Relaxed crystal structures

RbGd2Se6 (Immm), relaxed in r2SCAN:
{"group": "Immm", "cell": {"a": 4.06, "b": 5.717, "c": 23.014}, "sites": [["Rb", "2a", 0, 0, 0], ["Gd", "4j", 0.5, 0, 0.3118], ["Se", "4i", 0, 0, 0.2236], ["Se", "8l", 0, 0.2055, 0.395]]}

BaGd2Se6 (Immm), relaxed in r2SCAN:
{"group": "Immm", "cell": {"a": 4.242, "b": 5.669, "c": 21.343}, "sites": [["Ba", "2a", 0, 0, 0], ["Gd", "4j", 0.5, 0, 0.3132], ["Se", "4i", 0, 0, 0.2239], ["Se", "8l", 0, 0.211, 0.4028]]}

Mn2RhSe4 (C2/m), relaxed in r2SCAN:
{"group": "C2/m", "cell": {"a": 12.605, "b": 3.763, "c": 6.393, "beta": 116.24}, "sites": [["Mn", "4i", 0.2658, 0, 0.3005], ["Rh", "2a", 0, 0, 0], ["Se", "4i", 0.1092, 0, 0.4381], ["Se", "4i", 0.367, 0, 0.0178]]}

MnSn4Se5 (I4), relaxed in r2SCAN:
{"group": "I4", "cell": {"a": 9.375, "c": 6.065}, "sites": [["Mn", "2a", 0, 0, 0], ["Sn", "8c", 0.1069, 0.2949, 0.5169], ["Se", "2a", 0, 0, 0.5621], ["Se", "8c", 0.0995, 0.2709, 0.0515]]}
